Relaxed structures from a DFT study of these cases:
- a Ga vacancy with added H near the interface of amorphous Al2O3 on amorphous InGa3Zn2O8
- a Ga vacancy near the interface of amorphous Al2O3 on amorphous InGa3Zn2O8

They can include metastable forms and reference structures, such as a clean host or a free molecule. Learned potentials proposed many of the starting structures, and made any amorphous part.

A periodic cell (Al52Ga29HIn10O158Zn20, charge +1, net moment 1 μB), relaxed in r2SCAN:
270
Lattice="11 0 0 0 11 0 0 0 25.3497" pbc="T T T"
Ga 8.367 3.848 0.167
O 7.829 9.377 0.225
O 0.288 9.874 0.249
In 2.545 3.897 0.442
Zn 7.506 0.351 0.713
Zn 3.619 0.64 0.702
O 5.608 7.179 0.734
Ga 9.572 9.085 0.873
Ga 5.562 5.249 1.052
O 8.931 5.396 1.133
Ga 3.465 7.329 1.055
O 5.803 3.229 1.239
O 3.696 5.453 1.2
In 10.961 6.17 1.219
O 1.516 7.695 1.204
O 9.051 2.729 1.497
Zn 10.997 2.834 1.611
O 0.405 0.951 1.711
O 3.024 2.271 1.7
O 3.317 10.043 1.748
Zn 1.452 9.66 1.865
O 8.965 10.535 2.098
O 6.282 0.427 2.263
O 0.76 4.447 2.302
O 9.824 7.783 2.265
Ga 6.035 2.181 2.69
Zn 8.231 6.387 2.665
O 5.983 5.557 2.927
O 3.921 7.754 2.89
Ga 10.294 0.355 3.065
Zn 8.831 3.626 3.121
O 7.269 7.939 3.233
In 7.263 9.974 3.429
Ga 2.846 2.007 3.485
Ga 3.837 9.782 3.486
Ga 5.607 7.335 3.622
O 0.362 9.808 3.552
O 4.646 2.633 3.946
O 0.875 6.715 3.886
Ga 10.635 8.066 3.909
O 7.316 2.619 3.955
Zn 4.713 4.682 4.027
Ga 1.173 4.807 4.06
O 8.891 5.207 4.131
O 2.93 0.326 4.153
O 9.974 1.813 4.183
Zn 2.705 7.112 4.411
O 5.413 9.537 4.396
O 1.692 2.903 4.567
O 2.992 5.189 4.679
O 8.581 10.68 4.896
Ga 8.27 1.512 5.135
O 2.912 8.883 5.126
Zn 1.576 10.354 5.064
O 5.138 7.107 5.455
O 9.926 8 5.579
Ga 5.445 2.534 5.657
Zn 10.826 2.716 5.715
O 5.96 4.333 5.829
O 0.374 4.65 5.784
In 8.015 4.757 5.928
O 6.588 1.156 6.028
Ga 4.546 8.784 6.118
O 8.803 2.783 6.462
In 2.343 3.924 6.526
Zn 10.615 6.319 6.504
In 9.05 9.575 6.629
O 0.444 10.364 6.566
O 4.012 2.537 6.808
Zn 4.917 5.766 6.858
O 4.507 10.431 7.032
O 7.016 9.18 7.189
O 0.976 2.358 7.334
O 8.968 5.785 7.4
O 1.156 7.119 7.376
Ga 6.274 10.873 7.359
Ga 0.773 8.831 7.621
Zn 1.623 0.532 7.677
O 3.335 5.187 7.75
O 8.737 0.211 8.025
O 4.167 8.085 8.009
Ga 4.435 2.03 8.514
In 8.091 2.184 8.457
O 5.889 6.042 8.527
O 10.078 8.948 8.461
Zn 2.658 6.761 8.623
O 6.123 1.263 8.658
O 1.967 9.686 8.686
Ga 3.85 9.847 8.789
In 6.295 8.024 8.862
O 3.193 0.794 8.955
Ga 0.381 2.643 9.089
Zn 8.937 5.066 9.18
O 7.322 3.896 9.348
O 9.71 3.194 9.456
O 0.191 0.826 9.614
O 1.565 3.864 9.721
Ga 5.753 4.682 9.694
O 5.529 9.812 9.684
Ga 9.586 10.851 9.687
O 4.489 3.321 9.851
Ga 9.658 7.916 9.918
O 7.885 7.548 10.086
Zn 1.79 10.987 10.311
O 10.091 6.191 10.398
O 8.25 0.971 10.523
O 1.965 6.98 10.504
Zn 6.345 0.332 10.584
Ga 2.912 3.227 10.844
O 10.002 9.486 10.974
O 3.009 9.75 11.14
In 0.87 5.3 11.248
O 5.302 5.562 11.413
O 2.325 1.593 11.451
In 9.151 2.573 11.636
Zn 8.245 6.374 11.732
Ga 2.255 8.235 11.807
O 6.049 6.555 11.882
O 5.277 1.048 12.047
O 10.984 3.447 12.081
O 2.817 4.48 12.128
O 8.257 4.501 12.116
Zn 3.616 0.157 12.397
H 4.452 7.433 12.507
O 10.229 0.94 12.824
Ga 0.998 1.506 12.777
Ga 10.04 9.253 12.825
O 3.635 7.636 12.992
O 8.611 7.928 12.956
O 0.739 8.345 13.008
Zn 4.256 4.588 13.286
O 0.423 5.68 13.306
Ga 6.122 1.923 13.391
O 1.95 10.992 13.436
O 7.981 2.149 13.568
O 5.97 3.763 13.579
Al 7.849 4.094 13.783
Al 0.131 4.037 13.86
O 6.71 10.224 13.871
O 1.28 2.703 14.071
Ga 7.309 8.556 14.087
Al 0.684 7.071 14.288
O 9.708 10.002 14.483
Ga 9.441 0.957 14.614
O 9.507 3.967 14.606
O 7.551 5.66 14.703
Al 3.813 7.56 14.845
O 4.272 5.744 14.915
O 5.842 7.657 14.992
O 5.511 1.465 15.121
O 3.422 9.346 15.105
Al 2.059 10.506 15.095
O 2.152 6.815 15.169
Al 6.482 0.001 15.409
O 10.36 7.322 15.424
O 3.256 3.47 15.546
Al 5.938 5.798 15.542
Al 8.804 6.48 15.734
Al 1.578 2.544 15.813
O 0.823 4.318 15.837
Al 2.574 5.131 15.779
O 10.544 1.88 15.938
O 8.192 8.264 15.905
O 8.108 0.423 15.961
O 2.372 0.96 16.033
Al 10.042 9.043 16.012
O 0.763 9.687 16.021
Al 4.77 2.795 16.134
Al 9.864 3.556 16.381
O 5.881 4.173 16.42
O 5.78 9.839 16.513
Al 4.115 9.426 16.734
Al 6.54 8.21 16.763
O 9.042 5.186 16.918
O 8.154 2.896 16.999
O 4.169 7.686 16.964
O 6.77 6.403 17.122
Al 7.369 4.434 17.366
Al 8.075 1.248 17.528
O 2.667 5.354 17.535
O 4.422 2.005 17.648
Al 1.262 9.673 17.749
O 2.998 10.238 17.69
O 1.651 2.593 17.757
Al 2.804 1.076 17.906
O 10.242 9.149 18.015
Al 2.97 7.002 18.111
O 10.428 3.497 18.186
O 1.505 7.996 18.187
O 6.628 0.627 18.321
Al 1.312 4.369 18.301
O 6.959 8.553 18.445
O 9.466 0.85 18.525
Al 0.034 1.829 18.518
O 0.235 5.757 18.548
O 0.991 0.234 18.57
Al 9.581 5.077 18.925
Al 7.36 6.846 18.933
Al 10.87 7.452 18.918
O 9.111 6.898 19.028
O 7.601 4.835 19.073
Al 5.244 1.595 19.198
Al 9.563 10.264 19.334
Al 6.484 10.084 19.389
O 4.834 9.372 19.642
O 3.512 0.982 19.658
O 3.562 6.823 19.742
O 2.002 4.27 20.028
O 6.077 2.94 20.119
O 6.056 6.469 20.08
O 0.588 1.916 20.237
O 8.072 10.087 20.219
Al 1.094 0.17 20.471
Al 6.235 4.727 20.531
O 5.819 0.487 20.613
O 9.885 4.725 20.648
O 0.295 7.52 20.638
Al 5.009 7.857 20.643
O 2.225 9.771 20.579
Al 3.902 10.514 20.664
Al 3.045 5.52 20.796
O 10.56 10.311 20.753
Al 1.425 3.059 21.216
O 4.463 4.617 21.379
Al 6.664 1.842 21.48
Al 0.145 5.846 21.516
Al 1.836 8.171 21.515
O 6.356 8.606 21.605
O 1.9 6.27 21.901
O 3.69 8.201 21.883
Al 7.713 9.587 21.892
O 8.347 2.353 21.957
O 7.282 4.893 22.028
Al 8.972 4.23 22.123
O 2.782 2.458 22.242
O 1.108 0.406 22.274
O 0.531 4.013 22.363
O 4.029 10.951 22.479
Al 10.732 10.17 22.581
Al 4.218 3.409 22.662
O 9.866 6.04 22.738
O 9.2 9.057 22.713
O 5.708 2.473 22.842
O 7.205 0.107 22.856
Al 2.586 0.83 23.039
O 0.925 8.822 23.025
O 5.087 6.391 23.419
Al 8.543 1.369 23.45
Al 6.654 5.758 23.458
Al 9.321 7.467 23.533
Al 4.281 7.902 23.492
Al 5.476 10.812 23.539
O 10.04 0.473 23.864
O 9.36 3.751 23.905
Al 0.127 3.957 24.042
O 7.658 7.107 24.05
O 5.446 9.145 24.147
O 4.103 3.481 24.427
O 2.199 0.519 24.697
O 2.97 7.992 24.666
O 7.582 1.941 24.847
Al 5.762 2.631 24.776
O 6.688 4.565 24.828
Al 1.148 8.361 24.77
O 5.213 0.87 24.936
O 0.623 2.574 25.029
O 0.983 5.153 24.997
O 10.347 7.684 24.968
Al 6.634 8.187 25.059
Al 0.477 0.725 25.19

A periodic cell (Al52Ga29HIn10O158Zn20), relaxed in r2SCAN:
270
Lattice="11 0 0 0 11 0 0 0 25.3497" pbc="T T T"
Ga 8.363 3.874 0.206
O 7.847 9.368 0.233
O 0.294 9.888 0.271
In 2.523 3.888 0.441
Zn 7.538 0.339 0.704
Zn 3.618 0.637 0.693
O 5.599 7.178 0.737
Ga 9.581 9.079 0.907
Ga 5.542 5.234 1.016
O 8.931 5.433 1.141
Ga 3.447 7.329 1.051
O 5.784 3.195 1.226
O 3.681 5.452 1.181
In 10.961 6.173 1.224
O 1.509 7.702 1.207
O 8.993 2.775 1.574
O 0.369 0.974 1.747
O 3.003 2.264 1.686
Zn 10.938 2.856 1.656
O 3.309 10.053 1.746
Zn 1.448 9.668 1.894
O 8.975 10.536 2.117
O 6.263 0.36 2.193
O 0.762 4.46 2.309
O 9.838 7.775 2.3
Ga 6.004 2.102 2.649
Zn 8.261 6.356 2.737
O 5.973 5.509 2.873
O 3.917 7.77 2.865
Ga 10.284 0.356 3.125
O 7.25 7.936 3.185
Zn 8.729 3.579 3.256
In 7.271 9.972 3.428
Ga 2.808 1.984 3.468
Ga 5.601 7.275 3.505
Ga 3.839 9.792 3.487
O 0.366 9.806 3.581
O 4.623 2.542 3.911
O 0.925 6.723 3.91
Ga 10.666 8.056 3.938
O 7.25 2.453 3.972
Zn 4.736 4.583 3.983
O 2.876 0.308 4.138
Ga 1.219 4.807 4.064
O 9.94 1.817 4.242
O 8.751 5.172 4.247
O 5.427 9.652 4.395
Zn 2.759 7.118 4.459
O 1.689 2.911 4.553
O 3.041 5.18 4.675
O 8.603 10.64 4.912
O 2.979 8.897 5.139
Zn 1.592 10.309 5.115
Ga 8.246 1.463 5.226
O 5.145 7.146 5.342
Ga 5.458 2.424 5.616
O 9.923 7.956 5.59
O 5.903 4.251 5.709
Zn 10.754 2.785 5.763
O 0.42 4.658 5.789
In 7.869 4.862 6.12
Ga 4.695 8.844 6.069
O 6.604 1.098 6.153
O 8.751 2.807 6.503
In 2.357 3.88 6.537
Zn 10.66 6.298 6.543
Zn 4.813 5.768 6.643
In 8.981 9.48 6.643
O 0.445 10.345 6.604
O 4.007 2.487 6.767
O 4.556 10.419 7.072
O 6.957 9.056 7.156
O 0.954 2.354 7.339
O 1.198 7.143 7.366
O 9.078 5.743 7.474
Ga 6.344 10.791 7.564
Zn 1.62 0.527 7.682
O 3.373 5.185 7.734
Ga 0.757 8.83 7.686
O 8.585 0.14 8.049
O 6.207 5.893 7.978
O 4.213 8.027 8.039
Ga 4.435 2.018 8.483
In 8.051 2.206 8.487
O 10.041 8.942 8.499
Zn 2.692 6.77 8.624
O 6.114 1.293 8.737
O 1.99 9.666 8.723
Ga 3.874 9.807 8.778
O 3.186 0.796 8.944
In 6.231 7.826 8.88
Ga 0.382 2.635 9.109
Zn 8.945 5.068 9.28
Ga 5.722 4.787 9.397
O 9.699 3.153 9.469
O 7.313 3.923 9.456
O 0.177 0.793 9.597
O 5.637 9.825 9.569
O 4.511 3.378 9.74
O 1.588 3.865 9.683
Ga 9.559 10.814 9.681
Ga 9.633 7.855 9.957
O 7.868 7.408 10.09
Zn 1.823 0.036 10.315
O 10.231 6.177 10.287
O 8.26 0.954 10.543
O 5.287 6.294 10.473
O 1.989 7.062 10.479
Zn 6.343 0.332 10.612
Ga 2.982 3.288 10.794
O 9.936 9.45 10.991
In 0.956 5.356 11.194
O 3.053 9.813 11.155
O 2.357 1.673 11.452
In 9.143 2.586 11.616
Zn 7.811 6.365 11.78
Ga 2.294 8.285 11.796
O 5.73 6.296 11.892
O 0.022 3.469 11.985
O 2.959 4.598 12.022
O 5.295 1.091 12.056
O 8.355 4.545 12.147
Zn 3.628 0.225 12.412
H 4.446 7.35 12.453
O 10.265 1.054 12.847
Ga 1.038 1.608 12.795
Ga 10.003 9.17 12.824
Zn 4.552 4.942 12.96
O 3.667 7.68 12.966
O 8.541 7.9 12.954
O 0.755 8.363 13.006
O 0.492 5.695 13.288
O 1.961 0.078 13.443
Ga 6.126 1.993 13.391
O 7.998 2.178 13.589
O 6.027 3.825 13.552
Al 0.058 4.065 13.687
Al 7.884 4.118 13.787
O 6.704 10.257 13.862
O 1.249 2.843 14.103
Ga 7.288 8.589 14.091
Al 0.712 7.083 14.284
O 9.702 10.012 14.443
Ga 9.457 0.988 14.603
O 9.556 4.023 14.612
O 7.556 5.676 14.709
Al 3.828 7.575 14.808
O 4.29 5.756 14.872
O 5.836 7.676 14.981
O 5.523 1.504 15.114
O 3.399 9.36 15.089
Al 2.043 10.536 15.088
O 2.172 6.827 15.177
Al 6.494 0.039 15.398
O 10.36 7.344 15.39
Al 5.937 5.798 15.537
O 3.238 3.471 15.611
Al 8.804 6.504 15.729
Al 1.568 2.578 15.848
Al 2.644 5.146 15.78
O 10.556 1.9 15.934
O 8.186 8.285 15.906
O 8.128 0.431 15.956
O 2.361 0.981 16.03
Al 10.026 9.066 15.989
O 0.745 9.716 16.013
Al 4.765 2.813 16.139
O 0.856 4.323 16.133
Al 9.919 3.592 16.393
O 5.882 4.186 16.424
O 5.777 9.874 16.492
Al 4.11 9.464 16.707
Al 6.505 8.223 16.759
O 9.049 5.21 16.916
O 8.166 2.912 16.975
O 4.214 7.734 16.98
O 6.768 6.419 17.114
Al 7.382 4.444 17.355
Al 8.095 1.269 17.519
O 2.743 5.402 17.541
O 4.435 2.001 17.649
Al 1.252 9.688 17.742
O 2.993 10.256 17.681
O 1.65 2.56 17.808
Al 2.809 1.09 17.915
O 10.242 9.154 18.012
Al 3.001 7.044 18.114
O 10.399 3.496 18.22
Al 1.294 4.404 18.156
O 1.516 8.015 18.18
O 6.646 0.643 18.317
O 6.949 8.571 18.434
O 9.468 0.859 18.535
O 0.228 5.779 18.532
O 0.975 0.222 18.599
Al 0.039 1.845 18.553
Al 9.586 5.09 18.93
Al 7.36 6.863 18.92
Al 10.874 7.466 18.911
O 9.108 6.914 19.037
O 7.599 4.849 19.065
Al 5.256 1.605 19.198
Al 9.568 10.27 19.337
Al 6.492 10.103 19.379
O 3.527 0.986 19.662
O 4.847 9.39 19.664
O 3.566 6.861 19.756
O 1.974 4.295 19.99
O 6.083 2.958 20.116
O 6.063 6.489 20.079
O 8.072 10.075 20.22
O 0.577 1.91 20.271
Al 1.084 0.166 20.487
Al 6.238 4.746 20.523
O 5.843 0.508 20.615
O 0.302 7.532 20.634
O 2.226 9.774 20.588
O 9.877 4.748 20.656
Al 5.011 7.869 20.657
Al 3.896 10.522 20.67
Al 3.03 5.523 20.759
O 10.55 10.311 20.77
Al 1.42 3.094 21.191
O 4.456 4.632 21.361
Al 6.669 1.87 21.479
Al 0.145 5.861 21.51
Al 1.842 8.172 21.52
O 6.354 8.603 21.638
O 1.903 6.271 21.892
O 3.692 8.214 21.901
Al 7.714 9.588 21.895
O 8.351 2.364 21.971
O 7.282 4.905 22.029
Al 8.978 4.248 22.136
O 2.773 2.477 22.231
O 1.11 0.392 22.289
O 0.513 4.012 22.367
O 4.026 10.967 22.478
Al 10.731 10.171 22.596
Al 4.21 3.43 22.654
O 9.874 6.058 22.745
O 9.197 9.063 22.725
O 5.709 2.501 22.838
O 7.207 0.105 22.865
Al 2.582 0.852 23.041
O 0.919 8.817 23.034
O 5.082 6.386 23.43
Al 8.537 1.366 23.456
Al 6.654 5.762 23.461
Al 9.32 7.477 23.548
Al 4.285 7.902 23.504
Al 5.474 10.805 23.532
O 10.036 0.478 23.879
O 9.343 3.787 23.929
Al 0.113 3.969 24.049
O 7.657 7.107 24.06
O 5.447 9.146 24.163
O 4.093 3.491 24.421
O 2.183 0.556 24.701
O 2.966 8 24.668
Al 5.755 2.625 24.768
O 6.682 4.569 24.837
Al 1.145 8.373 24.782
O 5.192 0.877 24.908
O 7.588 1.938 24.857
O 0.981 5.165 24.993
O 10.344 7.698 24.985
O 0.581 2.592 25.064
Al 6.639 8.189 25.077
Al 0.465 0.743 25.221

A periodic cell (Al52Ga29HIn10O158Zn20, charge +3, net moment 1 μB), relaxed in r2SCAN:
270
Lattice="11 0 0 0 11 0 0 0 25.3497" pbc="T T T"
Ga 8.393 3.852 0.2
O 7.893 9.399 0.204
O 0.263 9.923 0.223
In 2.531 3.945 0.444
Zn 7.643 0.385 0.714
Zn 3.597 0.73 0.651
O 5.875 7.164 0.942
Ga 9.597 9.08 0.911
Ga 5.581 5.204 0.988
O 3.721 5.524 1.127
Ga 3.256 7.335 1.051
O 5.783 3.19 1.214
O 8.947 5.407 1.154
In 10.944 6.165 1.209
O 1.426 7.748 1.201
O 9.02 2.748 1.567
O 3.277 10.104 1.624
O 0.391 0.966 1.731
O 3 2.327 1.671
Zn 10.976 2.865 1.68
Zn 1.409 9.875 1.857
O 6.335 0.399 2.143
O 9.011 10.55 2.103
O 0.818 4.479 2.313
O 9.852 7.768 2.306
Ga 6.03 2.111 2.649
O 3.917 7.842 2.745
Zn 8.325 6.376 2.786
O 6.002 5.437 2.858
Ga 10.291 0.38 3.139
Ga 5.649 7.269 3.073
Zn 8.757 3.567 3.254
O 7.299 7.963 3.288
Ga 3.808 9.882 3.348
In 7.319 10.004 3.4
Ga 2.833 2.048 3.453
O 0.372 9.832 3.561
O 4.651 2.548 3.924
O 1.021 6.736 3.894
Ga 10.746 8.064 3.912
O 2.807 0.352 4.035
O 7.25 2.466 4.009
Zn 4.8 4.581 4.023
Ga 1.273 4.844 4.087
O 9.981 1.866 4.223
O 8.804 5.155 4.257
O 5.408 9.956 4.266
Zn 2.864 7.159 4.407
O 1.741 2.964 4.57
O 3.126 5.209 4.768
O 8.668 10.673 4.886
O 2.997 8.983 4.997
O 5.111 7.303 5.12
Zn 1.591 10.352 5.091
Ga 8.284 1.475 5.229
Ga 5.517 2.417 5.622
O 10.042 7.979 5.579
Ga 4.774 9.024 5.749
Zn 10.806 2.821 5.768
O 5.922 4.263 5.784
O 0.52 4.682 5.844
In 7.914 4.866 6.13
O 6.645 1.087 6.213
Zn 4.826 5.997 6.426
O 8.828 2.808 6.481
In 2.455 3.872 6.541
Zn 10.725 6.328 6.535
In 9.086 9.527 6.626
O 0.496 10.309 6.618
O 4.05 2.439 6.788
O 7.053 9.116 7.109
O 4.541 10.161 7.154
O 1.005 2.372 7.389
O 1.361 7.074 7.351
O 9.129 5.799 7.455
Ga 6.29 10.749 7.619
Zn 1.615 0.501 7.712
Ga 0.823 8.754 7.673
O 3.682 5.128 7.784
O 6.2 6.112 7.815
O 8.738 0.152 8.107
In 8.056 2.179 8.419
O 10.085 8.756 8.388
Ga 4.427 1.929 8.516
O 6.125 1.283 8.745
Ga 5.431 4.667 8.694
Zn 2.696 6.678 8.73
O 4.203 7.874 8.783
In 6.319 7.939 8.791
O 1.926 9.639 8.799
O 3.214 0.687 8.948
O 7.125 3.973 8.908
Ga 3.844 9.685 8.978
Ga 0.336 2.716 9.11
Zn 8.789 5.089 9.19
O 9.63 3.235 9.494
O 5.752 9.896 9.528
O 0.176 0.904 9.714
O 4.471 3.359 9.707
O 1.549 3.953 9.726
Ga 9.565 10.931 9.776
Ga 9.548 7.883 9.877
O 7.795 7.375 10.123
Zn 1.823 0.06 10.318
O 10.02 6.188 10.47
O 1.867 6.99 10.54
Zn 6.368 0.364 10.622
O 8.241 1.032 10.582
Ga 2.977 3.354 10.802
O 5.225 6.078 10.791
O 9.885 9.469 10.939
O 3.085 9.786 11.135
In 0.815 5.335 11.254
O 2.385 1.71 11.435
In 9.17 2.59 11.657
O 5.81 6.021 11.849
Zn 8.405 6.313 11.794
Ga 2.232 8.294 11.762
O 5.298 1.063 12.067
O 10.996 3.497 12.089
O 8.213 4.461 12.14
O 3.012 4.619 12.102
Zn 3.63 0.224 12.397
H 3.488 6.547 12.615
Ga 1.024 1.589 12.733
O 10.265 1.002 12.82
Ga 10.003 9.24 12.791
O 3.496 7.47 12.937
O 8.593 7.9 12.963
O 0.714 8.4 12.993
O 0.466 5.713 13.33
O 1.951 0.048 13.383
Ga 6.166 1.882 13.418
O 8.014 2.143 13.629
O 5.955 3.713 13.647
Zn 4.086 4.222 13.586
Al 7.827 4.073 13.821
Al 0.13 4.078 13.863
O 6.733 10.245 13.874
O 1.315 2.772 14.054
Ga 7.28 8.556 14.069
Al 0.702 7.129 14.287
O 9.684 10.022 14.437
Ga 9.451 0.973 14.594
O 9.518 4.019 14.618
O 7.533 5.65 14.714
Al 3.792 7.541 14.783
O 4.24 5.748 14.94
O 5.821 7.651 14.957
O 3.409 9.338 15.016
Al 2.041 10.516 15.032
O 5.537 1.445 15.15
O 2.13 6.844 15.229
O 10.353 7.346 15.406
Al 6.524 10.997 15.427
O 3.301 3.485 15.47
Al 5.915 5.801 15.538
Al 8.806 6.486 15.704
Al 1.529 2.527 15.801
Al 2.566 5.158 15.802
O 10.57 1.914 15.918
O 0.843 4.325 15.889
O 8.171 8.264 15.885
O 8.15 0.417 15.984
O 2.364 0.961 15.991
Al 10.006 9.068 15.967
O 0.744 9.702 15.976
Al 4.804 2.789 16.131
Al 9.872 3.587 16.387
O 5.879 4.182 16.439
O 5.781 9.841 16.501
Al 4.107 9.439 16.648
Al 6.514 8.204 16.756
O 9.06 5.226 16.934
O 4.188 7.713 16.943
O 8.171 2.925 16.993
O 6.759 6.407 17.127
Al 7.374 4.467 17.362
Al 8.088 1.276 17.528
O 4.402 2.018 17.63
O 2.67 5.362 17.553
O 3 10.231 17.637
O 1.653 2.583 17.734
Al 1.26 9.681 17.695
Al 2.801 1.069 17.873
O 10.229 9.144 17.99
Al 2.986 7.034 18.074
O 10.443 3.514 18.193
O 1.493 8.002 18.165
O 6.628 0.661 18.31
Al 1.306 4.359 18.28
O 6.976 8.568 18.429
O 1.001 0.227 18.548
O 9.473 0.862 18.529
Al 0.041 1.831 18.513
O 0.247 5.755 18.659
Al 10.855 7.468 18.834
Al 7.364 6.864 18.93
Al 9.566 5.066 18.963
O 7.613 4.851 19.077
O 9.125 6.91 19.083
Al 5.226 1.627 19.174
Al 6.489 10.105 19.348
Al 9.552 10.265 19.32
O 3.495 0.994 19.63
O 3.585 6.854 19.698
O 4.858 9.383 19.663
O 2.024 4.235 19.998
O 6.036 2.973 20.113
O 6.062 6.489 20.078
O 0.591 1.909 20.229
O 8.059 10.101 20.22
Al 1.122 0.159 20.44
Al 6.214 4.753 20.53
O 5.784 0.513 20.593
O 0.295 7.565 20.64
O 2.285 9.781 20.584
O 9.837 4.656 20.69
Al 3.049 5.524 20.684
Al 5.017 7.87 20.651
O 10.603 10.241 20.709
Al 3.959 10.572 20.655
Al 1.46 3.036 21.204
O 4.431 4.684 21.403
Al 6.613 1.858 21.474
Al 0.078 5.722 21.549
Al 1.903 8.28 21.566
O 1.792 6.359 21.673
O 6.339 8.586 21.662
O 8.304 2.338 21.941
O 3.703 8.11 21.929
Al 7.697 9.582 21.893
O 7.238 4.906 22.034
Al 8.866 4.15 22.126
O 1.116 0.41 22.234
O 2.813 2.444 22.22
O 0.632 4.066 22.365
O 4.034 10.914 22.484
Al 10.728 10.201 22.57
Al 4.207 3.446 22.676
O 9.876 6.087 22.742
O 9.208 9.076 22.681
O 7.175 0.096 22.849
O 5.704 2.524 22.833
Al 2.593 0.825 23.024
O 0.929 8.853 23.017
Al 8.506 1.338 23.43
Al 6.664 5.768 23.491
Al 9.32 7.502 23.537
O 5.087 6.377 23.618
Al 4.3 7.894 23.554
Al 5.468 10.772 23.572
O 10.033 0.498 23.814
O 9.352 3.784 23.877
Al 0.117 3.985 24.036
O 7.667 7.124 24.039
O 5.452 9.12 24.228
O 4.094 3.516 24.431
O 2.153 0.578 24.671
O 2.926 8.002 24.656
O 7.601 1.945 24.833
Al 5.762 2.625 24.765
O 6.721 4.548 24.83
Al 1.104 8.414 24.784
O 5.171 0.899 24.882
O 0.99 5.192 24.967
O 10.339 7.713 24.967
O 0.552 2.616 25.057
Al 6.698 8.188 25.116
Al 0.442 0.779 25.188
